Relaxed surfaces of AlNaKRbH2F4 (P42/mmc)

Miller indices refer to the conventional cell with roughly a = 5.8 Å, c = 8.0 Å. A slab's termination, or an adsorbate's site, needn't be the most stable one. Unless it was free, the lattice is the bulk crystal's, which may come from another functional.

A (110) slab (6 Al, 24 F, 12 H, 6 K, 6 Na and 6 Rb atoms), relaxed in r2SCAN+rVV10 with the first 20 atoms held:
60
Lattice="7.9691 0 0 0 8.1998 0 0 0 26.3786" pbc="T T F"
F 0 3.894 12.05
F 3.985 4.305 12.05
F 0 0.205 12.097
Al 0 2.05 12.073
H 1.715 2.05 12.073
Na 3.985 2.05 12.073
H 6.254 2.05 12.073
Na 0 6.15 12.073
H 2.269 6.15 12.073
Al 3.985 6.15 12.073
H 5.7 6.15 12.073
F 3.985 7.994 12.097
F 0 2.027 13.918
F 3.985 6.173 13.918
K 1.992 0 14.123
K 5.977 0 14.123
Rb 1.992 4.1 14.123
Rb 5.977 4.1 14.123
F 3.985 2.027 14.329
F 0 6.173 14.329
H 2.4 2.11 7.63
H 5.57 2.11 7.63
H 1.585 6.09 7.63
H 6.384 6.09 7.63
Na 0 2.034 7.83
Na 3.985 6.166 7.83
F 3.985 0.269 8.061
Al 3.985 2.101 8.091
Al 0 6.099 8.091
F 0 7.931 8.061
F 3.985 3.926 8.159
F 0 4.274 8.159
F 3.985 2.083 9.882
F 0 6.117 9.882
Rb 1.992 0 10
Rb 5.977 0 10
K 1.992 4.1 10.018
K 5.977 4.1 10.018
F 0 2.061 10.215
F 3.985 6.139 10.215
F 3.985 0.196 16.167
H 2.272 2.032 16.173
Al 3.985 2.035 16.175
H 5.698 2.032 16.173
Na 0 2.053 16.208
F 3.985 3.879 16.176
F 0 4.32 16.176
Na 3.985 6.147 16.208
Al 0 6.165 16.175
H 1.713 6.168 16.173
H 6.256 6.168 16.173
F 0 8.004 16.167
F 3.985 2.069 18.021
F 0 6.131 18.021
K 1.992 4.1 18.077
K 5.977 4.1 18.077
Rb 1.992 0 18.256
Rb 5.977 0 18.256
F 0 2.156 18.417
F 3.985 6.044 18.417

A (101) slab (12 Al, 48 F, 24 H, 12 K, 12 Na and 12 Rb atoms), relaxed in r2SCAN+rVV10:
120
Lattice="9.8552 0 0 0 11.5963 0 0 0 29.9655" pbc="T T F"
Na 8.179 0.001 8.216
Na 3.268 8.695 8.222
Rb 0.023 3.07 9.077
H 0.121 11.538 9.134
F 2.253 1.242 9.249
F 7.237 1.534 9.244
F 7.113 7.401 9.228
Rb 9.649 8.498 9.158
H 5.036 8.788 9.158
F 7.173 10.023 9.159
F 2.259 10.263 9.194
H 5.111 2.864 9.315
F 7.268 4.176 9.286
F 2.388 4.566 9.301
K 4.945 5.603 9.268
H 0.192 5.818 9.314
F 2.332 7.149 9.259
K 4.712 0.212 9.363
Al 6.405 8.713 10.216
Al 1.467 11.574 10.237
Al 6.498 2.89 10.272
Al 1.562 5.81 10.296
F 5.648 10.054 11.25
F 0.645 1.241 11.289
H 7.877 2.843 11.301
K 8.086 5.78 11.31
F 5.603 7.436 11.279
H 7.791 8.737 11.252
F 0.652 10.274 11.257
H 2.833 11.544 11.313
F 5.735 1.553 11.366
Rb 3.142 2.897 11.377
F 5.741 4.208 11.371
F 0.774 4.518 11.388
H 2.921 5.86 11.356
F 0.753 7.114 11.376
Rb 3.098 8.71 11.541
K 8.039 0.013 11.551
Na 9.672 2.896 12.626
Na 4.752 5.805 12.647
Na 9.653 8.698 12.648
Na 4.746 11.594 12.68
K 1.417 0.009 13.813
Rb 6.358 2.901 13.803
K 1.419 5.795 13.784
Rb 6.349 8.696 13.791
F 8.746 1.287 13.935
F 3.793 1.579 13.927
H 1.644 2.888 13.947
F 3.788 4.22 13.923
F 8.738 4.505 13.912
F 8.734 7.088 13.902
F 8.742 10.313 13.922
H 6.571 5.8 13.958
F 3.796 7.383 13.965
H 1.651 8.713 13.988
F 3.803 10.02 13.969
H 6.581 11.594 13.984
Al 7.963 0 15.009
Al 3.03 2.901 14.951
Al 7.958 5.798 14.957
Al 3.035 8.7 15.014
H 9.35 0.002 16.008
F 2.269 1.584 16
H 4.414 2.915 15.978
F 2.263 4.222 15.996
F 7.178 4.515 16.043
H 9.34 5.795 15.981
F 7.175 7.085 16.03
F 2.273 7.377 16.038
H 4.422 8.686 16.019
F 2.278 10.019 16.043
F 7.187 1.29 16.064
F 7.183 10.304 16.054
Rb 9.572 2.897 16.174
K 4.648 5.807 16.152
Rb 9.563 8.7 16.163
K 4.646 11.593 16.181
Na 1.314 0.007 17.318
Na 6.268 2.9 17.318
Na 1.32 5.796 17.285
Na 6.249 8.694 17.339
Rb 2.967 2.912 18.424
K 7.882 5.811 18.414
H 3.145 0.062 18.609
F 5.313 1.316 18.589
F 0.331 7.351 18.6
Rb 2.924 8.695 18.589
F 0.325 10.006 18.595
F 5.292 10.316 18.577
F 0.463 1.638 18.686
H 8.13 2.938 18.713
F 0.417 4.255 18.716
F 5.413 4.476 18.708
H 3.233 5.746 18.652
F 5.421 7.039 18.676
H 8.044 8.641 18.664
K 7.835 11.578 18.656
Al 4.504 0.012 19.67
Al 9.515 2.915 19.749
Al 4.598 5.776 19.729
Al 9.423 8.688 19.694
K 1.353 6.01 20.602
H 5.874 0.02 20.652
F 3.733 1.351 20.706
F 8.808 1.603 20.737
F 3.812 7.04 20.717
F 8.684 7.332 20.721
H 0.954 8.662 20.65
F 8.653 9.975 20.68
F 3.677 10.364 20.665
K 1.121 11.401 20.698
Rb 6.272 2.7 20.807
H 1.029 2.99 20.807
F 8.748 4.224 20.807
F 3.806 4.465 20.771
H 5.945 5.74 20.831
Rb 6.043 8.869 20.889
Na 2.797 2.896 21.744
Na 7.742 5.799 21.749

A (001) slab (4 Al, 16 F, 8 H, 4 K, 4 Na and 4 Rb atoms), relaxed in r2SCAN+rVV10 with the first 13 atoms held:
40
Lattice="5.7981 0 0 0 5.7981 0 0 0 30.1229" pbc="T T F"
K 0 0 12.211
Rb 2.899 2.899 12.211
H 2.899 0 12.488
Al 2.899 0 14.204
F 1.578 1.288 14.204
F 4.22 1.288 14.204
Na 0 2.899 14.204
F 1.578 4.51 14.204
F 4.22 4.51 14.204
H 2.899 0 15.919
K 0 0 16.196
Rb 2.899 2.899 16.196
H 0 2.899 16.473
H 2.899 0 7.824
Rb 2.899 2.899 8.149
K 0 0 8.377
H 0 2.899 8.477
Na 2.899 0 10.144
F 1.289 1.584 10.212
F 4.509 1.584 10.212
Al 0 2.899 10.211
F 1.289 4.214 10.212
F 4.509 4.214 10.212
H 0 2.899 11.928
Na 2.899 0 18.116
F 1.288 1.579 18.191
F 4.511 1.579 18.191
Al 0 2.899 18.199
F 1.288 4.219 18.191
F 4.511 4.219 18.191
H 0 2.899 19.925
K 0 0 20.221
Rb 2.899 2.899 20.208
H 2.899 0 20.269
Al 2.899 0 21.906
F 1.648 1.238 22.174
F 4.15 1.238 22.174
F 1.648 4.56 22.174
F 4.15 4.56 22.174
Na 0 2.899 22.348

A (111) slab (12 Al, 48 F, 24 H, 12 K, 12 Na and 12 Rb atoms), relaxed in r2SCAN+rVV10:
120
Lattice="8.1998 0 0 0 17.9239 0 0 0 26.8372" pbc="T T F"
H 1.929 17.634 7.616
H 6.181 8.624 7.71
Rb 0.153 3.767 7.958
K 8.095 12.671 8.187
F 1.974 5.547 8.777
F 6.453 14.457 8.799
F 3.863 0.566 8.931
Al 2.025 0.687 8.905
F 0.156 0.859 8.921
Al 6.091 9.671 8.943
F 7.977 9.87 8.894
Na 6.082 0.87 8.997
F 4.267 9.508 9.036
Na 2.09 9.828 9.033
F 6.263 5.176 9.101
F 1.904 14.098 9.113
H 2.128 2.305 9.207
H 5.993 11.3 9.17
Rb 4.138 15.722 9.475
K 4.107 6.771 9.641
Rb 0.014 7.016 9.763
H 6.238 2.777 9.873
H 1.993 11.721 9.905
K 0.009 15.905 9.875
F 6.201 8.887 10.532
F 1.936 17.773 10.465
Na 2.157 4.32 10.599
Na 6.065 13.264 10.624
F 8.081 4.231 10.715
F 4.393 4.31 10.732
Al 6.22 4.289 10.681
Al 2.031 13.234 10.705
F 3.851 13.222 10.747
F 0.162 13.186 10.761
F 6.149 17.557 10.806
F 2.055 8.644 10.88
H 6.253 5.801 11.515
H 2.015 14.751 11.513
Rb 4.117 1.59 11.57
K 8.171 1.592 11.637
Rb 0.008 10.535 11.683
K 4.046 10.546 11.655
H 2.067 6.285 11.788
H 6.104 15.225 11.773
F 6.239 3.407 12.312
F 2.063 12.366 12.346
Al 2.07 7.81 12.535
F 3.91 7.847 12.497
Na 6.157 7.793 12.522
Na 2.044 16.747 12.478
F 4.271 16.784 12.477
Al 6.102 16.767 12.483
F 7.958 16.787 12.47
F 2.06 3.201 12.63
F 0.222 7.814 12.558
F 6.071 12.139 12.662
H 6.123 0.397 13.223
H 2.062 9.353 13.306
K 0.06 5.107 13.419
Rb 4.144 5.107 13.419
K 4.07 14.069 13.419
Rb 8.146 14.069 13.419
H 2.062 0.86 13.531
H 6.123 9.816 13.614
F 2.06 7.012 14.208
F 6.071 15.998 14.175
F 0.222 2.4 14.279
Al 2.07 2.403 14.302
F 3.91 2.367 14.34
Na 6.157 2.42 14.315
Na 2.044 11.391 14.359
F 4.271 11.353 14.36
Al 6.102 11.371 14.355
F 7.958 11.351 14.367
F 6.239 6.807 14.526
F 2.063 15.771 14.491
H 2.067 3.929 15.049
H 6.104 12.912 15.064
K 8.171 8.622 15.2
Rb 0.008 17.602 15.154
K 4.046 17.591 15.182
H 6.253 4.412 15.322
Rb 4.117 8.624 15.267
H 2.015 13.386 15.325
F 2.055 1.57 15.957
F 6.149 10.58 16.032
F 4.393 5.904 16.105
F 8.081 5.983 16.122
Al 2.031 14.903 16.132
F 3.851 14.915 16.09
F 0.162 14.951 16.076
Na 2.157 5.893 16.238
Al 6.22 5.924 16.156
Na 6.065 14.873 16.213
F 6.201 1.326 16.305
F 1.936 10.364 16.372
H 1.993 16.416 16.932
H 6.238 7.436 16.964
K 0.009 12.232 16.962
Rb 0.014 3.198 17.075
K 4.107 3.443 17.196
Rb 4.138 12.416 17.362
H 2.128 7.908 17.63
F 6.263 5.037 17.736
F 1.904 14.039 17.724
H 5.993 16.837 17.667
Na 2.09 0.386 17.804
F 4.267 0.705 17.801
Na 6.082 9.344 17.84
F 7.977 0.343 17.943
Al 6.091 0.543 17.894
F 0.156 9.355 17.916
Al 2.025 9.527 17.932
F 3.863 9.647 17.906
F 6.453 13.68 18.038
F 1.974 4.666 18.06
K 8.095 15.466 18.65
Rb 0.153 6.446 18.879
H 6.181 1.589 19.127
H 1.929 10.504 19.221
